Relaxed structures from a DFT study of OH adsorbed on bare RuAl(110)

They can include metastable forms and reference structures, such as a clean host or a free molecule. Learned potentials proposed many of the starting structures, and made any amorphous part.

A slab (Al32HORu32), relaxed in r2SCAN+rVV10 with the first 32 atoms held:
66
Lattice="11.9071 0 0 -5.9535 8.4196 0 0 0 23" pbc="T T F"
Al 1.488 0 5
Al 4.465 0 5
Al 7.442 0 5
Al 10.419 0 5
Ru 0 2.105 5
Ru 2.977 2.105 5
Ru 5.954 2.105 5
Ru 8.93 2.105 5
Al -1.488 4.21 5
Al 1.488 4.21 5
Al 4.465 4.21 5
Al 7.442 4.21 5
Ru -2.977 6.315 5
Ru 0 6.315 5
Ru 2.977 6.315 5
Ru 5.954 6.315 5
Ru 0 0 7.105
Ru 2.977 0 7.105
Ru 5.954 0 7.105
Ru 8.93 0 7.105
Al -1.488 2.105 7.105
Al 1.488 2.105 7.105
Al 4.465 2.105 7.105
Al 7.442 2.105 7.105
Ru -2.977 4.21 7.105
Ru 0 4.21 7.105
Ru 2.977 4.21 7.105
Ru 5.954 4.21 7.105
Al -4.465 6.315 7.105
Al -1.488 6.315 7.105
Al 1.488 6.315 7.105
Al 4.465 6.315 7.105
Al 1.491 0.004 9.183
Al 10.418 0.005 9.18
Ru 0 2.107 9.196
Ru 2.977 2.105 9.189
Ru 5.953 2.103 9.195
Ru 8.93 2.105 9.186
Al -1.484 4.211 9.188
Al 1.485 4.213 9.191
Al 4.463 4.206 9.183
Al 7.442 4.205 9.18
Ru -2.975 6.313 9.195
Ru 0 6.315 9.199
Ru 2.975 6.317 9.195
Ru 5.954 6.315 9.231
Al -1.485 8.417 9.191
Al 1.484 8.418 9.188
Ru -0.005 0.07 11.256
Al -1.498 2.123 11.271
Al 1.491 2.122 11.276
Al 4.464 2.091 11.275
Al 7.45 2.091 11.27
Ru 5.959 4.145 11.256
Ru -2.984 4.223 11.277
Ru -0.005 4.217 11.294
Ru 2.985 4.218 11.281
Al -4.449 6.323 11.32
Al -1.492 6.321 11.302
Al 1.492 6.31 11.302
Al 4.449 6.311 11.321
Ru -2.984 8.414 11.281
Ru 0.005 8.413 11.294
Ru 2.983 8.409 11.277
O 5.954 6.303 12.569
H 5.955 6.295 13.536

A slab (Al32HORu32), relaxed in r2SCAN+rVV10 with the first 32 atoms held:
66
Lattice="11.9071 0 0 -5.9535 8.4196 0 0 0 23" pbc="T T F"
Al 1.488 0 5
Al 4.465 0 5
Al 7.442 0 5
Al 10.419 0 5
Ru 0 2.105 5
Ru 2.977 2.105 5
Ru 5.954 2.105 5
Ru 8.93 2.105 5
Al -1.488 4.21 5
Al 1.488 4.21 5
Al 4.465 4.21 5
Al 7.442 4.21 5
Ru -2.977 6.315 5
Ru 0 6.315 5
Ru 2.977 6.315 5
Ru 5.954 6.315 5
Ru 0 0 7.105
Ru 2.977 0 7.105
Ru 5.954 0 7.105
Ru 8.93 0 7.105
Al -1.488 2.105 7.105
Al 1.488 2.105 7.105
Al 4.465 2.105 7.105
Al 7.442 2.105 7.105
Ru -2.977 4.21 7.105
Ru 0 4.21 7.105
Ru 2.977 4.21 7.105
Ru 5.954 4.21 7.105
Al -4.465 6.315 7.105
Al -1.488 6.315 7.105
Al 1.488 6.315 7.105
Al 4.465 6.315 7.105
Al 1.487 0.006 9.174
Al 7.444 0.005 9.169
Al 10.421 0.012 9.184
Ru 0.002 2.109 9.194
Ru 2.991 2.106 9.222
Ru 5.94 2.106 9.221
Ru 8.93 2.108 9.192
Al -1.487 4.208 9.194
Al 1.505 4.213 9.192
Al 4.466 4.224 9.201
Al 7.425 4.212 9.194
Ru -2.974 6.31 9.19
Ru -0.002 6.311 9.187
Ru 2.979 6.323 9.185
Ru 5.953 6.322 9.186
Al -1.489 8.406 9.191
Al 4.46 6.399 11.247
Ru 0.015 0.021 11.281
Ru 8.908 0.026 11.276
Al 4.468 1.867 11.313
Al -1.49 2.133 11.306
Al 1.501 2.097 11.277
Al 7.43 2.114 11.274
Ru 0.027 4.207 11.279
Ru 8.907 4.216 11.278
Ru 3.019 4.252 11.33
Ru 5.91 4.258 11.329
Al -1.48 6.274 11.298
Al 1.539 6.271 11.273
Al 7.39 6.276 11.277
Ru -3.025 8.327 11.282
Ru 0.059 8.333 11.28
O 4.46 3.149 12.616
H 4.458 3.08 13.576

A slab (Al32HORu32), relaxed in rev-vdW-DF2 with the first 32 atoms held:
66
Lattice="11.9714 0 0 -5.9857 8.465 0 0 0 23.1242" pbc="T T F"
Al 1.496 0 5.027
Al 4.489 0 5.027
Al 7.482 0 5.027
Al 10.475 0 5.027
Ru 0 2.116 5.027
Ru 2.993 2.116 5.027
Ru 5.986 2.116 5.027
Ru 8.978 2.116 5.027
Al -1.496 4.233 5.027
Al 1.496 4.233 5.027
Al 4.489 4.233 5.027
Al 7.482 4.233 5.027
Ru -2.993 6.349 5.027
Ru 0 6.349 5.027
Ru 2.993 6.349 5.027
Ru 5.986 6.349 5.027
Ru 0 0 7.143
Ru 2.993 0 7.143
Ru 5.986 0 7.143
Ru 8.978 0 7.143
Al -1.496 2.116 7.143
Al 1.496 2.116 7.143
Al 4.489 2.116 7.143
Al 7.482 2.116 7.143
Ru -2.993 4.233 7.143
Ru 0 4.233 7.143
Ru 2.993 4.233 7.143
Ru 5.986 4.233 7.143
Al -4.489 6.349 7.143
Al -1.496 6.349 7.143
Al 1.496 6.349 7.143
Al 4.489 6.349 7.143
Al 1.495 0.006 9.212
Al 7.484 0.006 9.208
Al 10.477 0.011 9.228
Ru 0.002 2.121 9.244
Ru 8.978 2.121 9.243
Al -1.495 4.231 9.233
Al 1.515 4.236 9.239
Al 4.49 4.249 9.24
Al 7.464 4.235 9.241
Ru -2.99 6.342 9.239
Ru -0.003 6.343 9.237
Ru 2.993 6.356 9.234
Ru 5.986 6.356 9.235
Al -1.497 8.45 9.236
Ru 3.009 2.119 9.273
Ru 5.97 2.119 9.271
Ru 0.027 0.024 11.321
Ru 8.946 0.031 11.316
Ru 0.014 4.228 11.321
Ru 8.967 4.235 11.321
Al 4.484 6.447 11.327
Ru -3.052 8.376 11.321
Ru 0.069 8.38 11.319
Al 4.494 1.866 11.396
Al -1.497 2.131 11.391
Al 1.514 2.123 11.361
Al 7.463 2.138 11.359
Ru 3.045 4.285 11.366
Ru 5.931 4.29 11.365
Al -1.489 6.321 11.381
Al 1.544 6.298 11.359
Al 7.434 6.302 11.361
O 4.482 3.167 12.696
H 4.465 3.108 13.667

A slab (Al32HORu32), relaxed in vdW-DF2 with the first 32 atoms held:
66
Lattice="12.2309 0 0 -6.1155 8.6486 0 0 0 23.6256" pbc="T T F"
Al 1.528 0 5.136
Al 4.586 0 5.136
Al 7.644 0 5.136
Al 10.702 0 5.136
Ru 0 2.162 5.136
Ru 3.058 2.162 5.136
Ru 6.116 2.162 5.136
Ru 9.173 2.162 5.136
Al -1.529 4.324 5.136
Al 1.529 4.324 5.136
Al 4.586 4.324 5.136
Al 7.644 4.324 5.136
Ru -3.058 6.487 5.136
Ru 0 6.487 5.136
Ru 3.058 6.487 5.136
Ru 6.116 6.487 5.136
Ru 0 0 7.298
Ru 3.058 0 7.298
Ru 6.116 0 7.298
Ru 9.173 0 7.298
Al -1.528 2.162 7.298
Al 1.529 2.162 7.298
Al 4.586 2.162 7.298
Al 7.644 2.162 7.298
Ru -3.058 4.324 7.298
Ru 0 4.324 7.298
Ru 3.058 4.324 7.298
Ru 6.116 4.324 7.298
Al -4.586 6.487 7.298
Al -1.528 6.487 7.298
Al 1.529 6.487 7.298
Al 4.586 6.487 7.298
Al 1.526 0.008 9.409
Al 7.647 0.007 9.406
Al 10.704 0.011 9.425
Ru 0.001 2.168 9.436
Ru 9.174 2.166 9.434
Al -1.528 4.321 9.433
Al 1.549 4.329 9.439
Al 4.587 4.343 9.44
Al 7.625 4.327 9.44
Ru -3.053 6.476 9.432
Ru -0.004 6.478 9.431
Ru 3.058 6.495 9.428
Ru 6.116 6.495 9.43
Al -1.53 8.63 9.433
Ru 3.078 2.167 9.486
Ru 6.096 2.167 9.483
Ru 0.022 0.024 11.571
Ru 9.146 0.032 11.567
Al -1.529 2.177 11.632
Al 1.539 2.163 11.595
Al 7.631 2.179 11.592
Ru 0.011 4.315 11.573
Ru 9.164 4.321 11.571
Ru 3.099 4.395 11.613
Ru 6.073 4.402 11.61
Al 1.583 6.427 11.598
Al 7.592 6.432 11.602
Al -1.522 6.452 11.626
Al 4.58 6.589 11.565
Ru -3.128 8.536 11.569
Ru 0.08 8.54 11.569
Al 4.59 1.84 11.656
O 4.58 3.145 12.952
H 4.575 3.045 13.917

A slab (Al32HORu32), relaxed in RPBE with the first 32 atoms held:
66
Lattice="12.0857 0 0 -6.0428 8.5458 0 0 0 23.345" pbc="T T F"
Al 1.51 0 5.075
Al 4.532 0 5.075
Al 7.554 0 5.075
Al 10.575 0 5.075
Ru 0 2.137 5.075
Ru 3.022 2.137 5.075
Ru 6.043 2.137 5.075
Ru 9.064 2.137 5.075
Al -1.51 4.273 5.075
Al 1.51 4.273 5.075
Al 4.532 4.273 5.075
Al 7.554 4.273 5.075
Ru -3.022 6.41 5.075
Ru 0 6.41 5.075
Ru 3.022 6.41 5.075
Ru 6.043 6.41 5.075
Ru 0 0 7.212
Ru 3.022 0 7.212
Ru 6.043 0 7.212
Ru 9.064 0 7.212
Al -1.51 2.137 7.212
Al 1.51 2.137 7.212
Al 4.532 2.137 7.212
Al 7.554 2.137 7.212
Ru -3.022 4.273 7.212
Ru 0 4.273 7.212
Ru 3.022 4.273 7.212
Ru 6.043 4.273 7.212
Al -4.532 6.41 7.212
Al -1.51 6.41 7.212
Al 1.51 6.41 7.212
Al 4.532 6.41 7.212
Al 1.509 0.006 9.307
Al 7.555 0.005 9.303
Al 10.577 0.01 9.322
Ru 0.001 2.141 9.326
Ru 9.064 2.14 9.324
Al -1.51 4.271 9.327
Al 1.529 4.276 9.335
Al 4.532 4.29 9.333
Al 7.535 4.275 9.336
Ru -3.019 6.402 9.322
Ru -0.002 6.404 9.32
Ru 3.021 6.416 9.316
Ru 6.044 6.416 9.317
Al -1.511 8.531 9.329
Ru 3.039 2.139 9.358
Ru 6.026 2.139 9.356
Ru 0.027 0.02 11.438
Ru 9.031 0.027 11.433
Al 1.525 2.141 11.444
Al 7.537 2.154 11.443
Ru 0.011 4.263 11.438
Ru 9.056 4.269 11.439
Al 1.558 6.354 11.442
Al 7.508 6.358 11.445
Al 4.526 6.503 11.412
Ru -3.078 8.455 11.436
Ru 0.066 8.459 11.435
Al 4.536 1.896 11.497
Al -1.511 2.145 11.472
Ru 3.078 4.324 11.482
Ru 5.986 4.33 11.479
Al -1.505 6.377 11.464
O 4.525 3.158 12.852
H 4.52 3.066 13.817
